Relaxed crystal structures

Cs2Pt3S4 (Fmmm), relaxed in PBE:
{"group": "Fmmm", "cell": {"a": 6.529, "b": 11.081, "c": 14.276}, "sites": [["Cs", "8i", 0, 0, 0.3473], ["Pt", "4a", 0, 0, 0], ["Pt", "8e", 0.25, 0.25, 0], ["S", "16m", 0, 0.1679, 0.1027]]}

Rb2PtSe2 (Immm), relaxed in PBE:
{"group": "Immm", "cell": {"a": 3.844, "b": 7.689, "c": 10.328}, "sites": [["Rb", "4i", 0, 0, 0.3019], ["Pt", "2b", 0, 0.5, 0.5], ["Se", "4g", 0, 0.211, 0]]}

Cs2PtS2 (Immm), relaxed in PBE:
{"group": "Immm", "cell": {"a": 3.738, "b": 7.599, "c": 10.542}, "sites": [["Cs", "4i", 0, 0, 0.3087], ["Pt", "2b", 0, 0.5, 0.5], ["S", "4g", 0, 0.1988, 0]]}

PtGeS (Pca21), relaxed in PBE:
{"group": "Pca2_1", "cell": {"a": 5.938, "b": 5.972, "c": 5.913}, "sites": [["Pt", "4a", 1.0014, 0.2517, 0], ["Ge", "4a", 0.6145, 0.8687, 0.6141], ["S", "4a", 0.3862, 0.6367, 0.388]]}

Cs4PtGe4 (I-4), relaxed in PBE:
{"group": "I-4", "cell": {"a": 11.322, "c": 6.159}, "sites": [["Cs", "8g", 0.2697, 0.1231, 0.6498], ["Pt", "2b", 0, 0, 0.5], ["Ge", "8g", 0.1117, 0.0452, 0.1458]]}

CsLiPt (P4/nmm), relaxed in PBE:
{"group": "P4/nmm", "origin": 1, "cell": {"a": 4.599, "c": 7.97}, "sites": [["Li", "2a", 0, 0, 0], ["Pt", "2c", 0, 0.5, 0.1616], ["Cs", "2c", 0, 0.5, 0.6693]]}
